Relaxed structures from a DFT study of these cases:
- P in place of one Si atom in the top plane of the Si-terminated CoSi2(111) surface
- P in place of one Si atom 1.5 Å below the Si-terminated CoSi2(111) surface
- P in place of one Si atom 4.5 Å below the Si-terminated CoSi2(111) surface
- P in place of one Si atom 6.1 Å below the Si-terminated CoSi2(111) surface

They can include metastable forms, forms that only their symmetry keeps from distorting, and reference structures, such as a clean host or a free molecule. Many lattices were held, and may come from another functional. Learned potentials proposed many of the starting structures, and made any amorphous part.

A slab (16 Co, 1 P and 31 Si atoms), relaxed in rev-vdW-DF2 with the first 12 atoms held:
48
Lattice="7.5604 0 0 -3.7802 6.5475 0 0 0 24.3" pbc="T T F"
Si 0 2.183 5.5
Si 3.78 2.183 5.5
Si -1.89 5.456 5.5
Si 1.89 5.456 5.5
Co 1.89 1.091 6.272
Co 5.67 1.091 6.272
Co 0 4.365 6.272
Co 3.78 4.365 6.272
Si 0 0 7.043
Si 3.78 0 7.043
Si -1.89 3.274 7.043
Si 1.89 3.274 7.043
Si 1.891 1.09 8.564
Si 5.67 1.09 8.564
Si 0 4.365 8.564
Si 3.781 4.364 8.565
Co 0 0 9.364
Co 3.781 0 9.356
Co -1.889 3.273 9.364
Co 1.89 3.273 9.364
Si 0 2.182 10.133
Si 3.781 2.179 10.13
Si -1.887 5.457 10.13
Si 1.888 5.458 10.13
Si 0.002 0.001 11.677
Si -1.887 3.271 11.677
Si 1.889 3.272 11.677
Si 0.001 6.547 11.666
Co 0.001 2.182 12.448
Co 3.781 2.181 12.442
Co -1.889 5.455 12.442
Co 1.891 5.456 12.442
Si 1.886 1.093 13.228
Si 5.676 1.093 13.228
Si 0.001 4.359 13.228
Si 3.781 4.364 13.227
Si 3.781 2.196 14.739
Si -1.901 5.449 14.739
Si 1.902 5.45 14.739
Si 0.001 2.183 14.775
Co 1.928 1.07 15.538
Co 5.634 1.07 15.539
Co 0.001 4.407 15.539
Co 3.781 4.365 15.548
Si 0.001 0.016 16.197
P 3.781 0 16.199
Si -1.876 3.266 16.198
Si 1.877 3.266 16.197

A slab (16 Co, 1 P and 31 Si atoms), relaxed in rev-vdW-DF2 with the first 12 atoms held:
48
Lattice="7.5604 0 0 -3.7802 6.5475 0 0 0 24.3" pbc="T T F"
Si 0 2.183 5.5
Si 3.78 2.183 5.5
Si -1.89 5.456 5.5
Si 1.89 5.456 5.5
Co 1.89 1.091 6.272
Co 5.67 1.091 6.272
Co 0 4.365 6.272
Co 3.78 4.365 6.272
Si 0 0 7.043
Si 3.78 0 7.043
Si -1.89 3.274 7.043
Si 1.89 3.274 7.043
Si 1.89 1.087 8.562
Si 5.67 1.091 8.567
Si -0.004 4.367 8.562
Si 3.784 4.367 8.562
Co -1.89 3.279 9.369
Co 1.89 3.274 9.351
Co -3.776 6.545 9.369
Co -0.005 6.545 9.369
Si 0.001 2.183 10.115
Si 3.779 2.183 10.115
Si 1.89 5.455 10.115
Si -1.89 5.456 10.165
Si -1.89 3.283 11.679
Si 1.89 3.273 11.659
Si -3.772 6.542 11.679
Si -0.009 6.542 11.679
Co -0.001 2.182 12.424
Co 3.78 2.182 12.424
Co 1.89 5.457 12.424
Co -1.89 5.456 12.506
Si 1.889 1.116 13.203
Si 5.67 1.091 13.214
Si 0.022 4.352 13.203
Si 3.757 4.352 13.203
Si -0.002 2.181 14.745
Si 3.781 2.18 14.745
Si 1.889 5.457 14.745
P -1.891 5.455 14.756
Co 1.889 1.054 15.501
Co 5.67 1.09 15.521
Co -0.032 4.382 15.501
Co 3.811 4.382 15.501
Si 3.799 0.01 16.237
Si 7.54 0.01 16.237
Si 1.889 3.273 16.156
Si 5.67 3.25 16.237

A slab (16 Co, 1 P and 31 Si atoms), relaxed in rev-vdW-DF2 with the first 12 atoms held:
48
Lattice="7.5604 0 0 -3.7802 6.5475 0 0 0 24.3" pbc="T T F"
Si 0 2.183 5.5
Si 3.78 2.183 5.5
Si -1.89 5.456 5.5
Si 1.89 5.456 5.5
Co 1.89 1.091 6.272
Co 5.67 1.091 6.272
Co 0 4.365 6.272
Co 3.78 4.365 6.272
Si 0 0 7.043
Si 3.78 0 7.043
Si -1.89 3.274 7.043
Si 1.89 3.274 7.043
Si 1.885 1.089 8.564
Si 5.675 1.089 8.564
Si 0 4.366 8.554
Si 3.78 4.371 8.564
Co 0 0 9.413
Co 3.78 0.003 9.354
Co 1.891 3.273 9.354
Co 5.668 3.273 9.354
Si 0 2.21 10.092
Si 3.78 2.183 10.12
Si -1.866 5.443 10.091
Si 1.866 5.443 10.092
P 0 0 11.666
Si 3.781 0.004 11.67
Si 1.892 3.273 11.67
Si 5.668 3.273 11.67
Co 0 2.133 12.397
Co 3.78 2.184 12.434
Co -1.933 5.482 12.397
Co 1.933 5.482 12.397
Si 1.909 1.104 13.239
Si 5.65 1.104 13.239
Si 3.78 4.343 13.239
Si 0 4.366 13.175
Si -0.002 2.178 14.735
Si -1.897 5.461 14.734
Si 1.894 5.462 14.734
Si 3.779 2.185 14.763
Co 1.887 1.092 15.527
Co 5.67 1.093 15.527
Co -0.001 4.367 15.47
Co 3.779 4.369 15.527
Si -0.002 0.002 16.215
Si -1.881 3.282 16.198
Si 1.878 3.282 16.199
Si -0.002 6.537 16.198

A slab (16 Co, 1 P and 31 Si atoms), relaxed in rev-vdW-DF2 with the first 12 atoms held:
48
Lattice="7.5604 0 0 -3.7802 6.5475 0 0 0 24.3" pbc="T T F"
Si 0 2.183 5.5
Si 3.78 2.183 5.5
Si -1.89 5.456 5.5
Si 1.89 5.456 5.5
Co 1.89 1.091 6.272
Co 5.67 1.091 6.272
Co 0 4.365 6.272
Co 3.78 4.365 6.272
Si 0 0 7.043
Si 3.78 0 7.043
Si -1.89 3.274 7.043
Si 1.89 3.274 7.043
Si 5.67 1.115 8.547
Si -0.021 4.353 8.546
Si 3.801 4.353 8.547
Si 1.89 1.092 8.582
Co -1.89 3.274 9.368
Co 1.89 3.317 9.381
Co 0.037 6.526 9.381
Co 3.742 6.526 9.381
Si 0 2.182 10.12
Si 3.779 2.182 10.12
Si -1.891 5.457 10.12
P 1.89 5.457 10.105
Si 0.027 0.016 11.69
Si 3.753 0.015 11.69
Si 1.889 3.243 11.69
Si -1.891 3.274 11.677
Co 0.001 2.182 12.437
Co 3.778 2.181 12.437
Co -1.891 5.458 12.437
Co 1.889 5.457 12.351
Si 1.889 1.091 13.241
Si 5.669 1.085 13.207
Si 0.004 4.369 13.207
Si 3.773 4.369 13.208
Si 1.889 5.456 14.708
Si 0 2.182 14.753
Si 3.776 2.182 14.753
Si -1.892 5.46 14.753
Co 1.888 1.092 15.539
Co 5.668 1.085 15.504
Co 0.003 4.369 15.504
Co 3.773 4.369 15.504
Si 1.887 3.28 16.208
Si 5.668 3.274 16.195
Si 0.003 6.545 16.208
Si 3.772 6.545 16.208
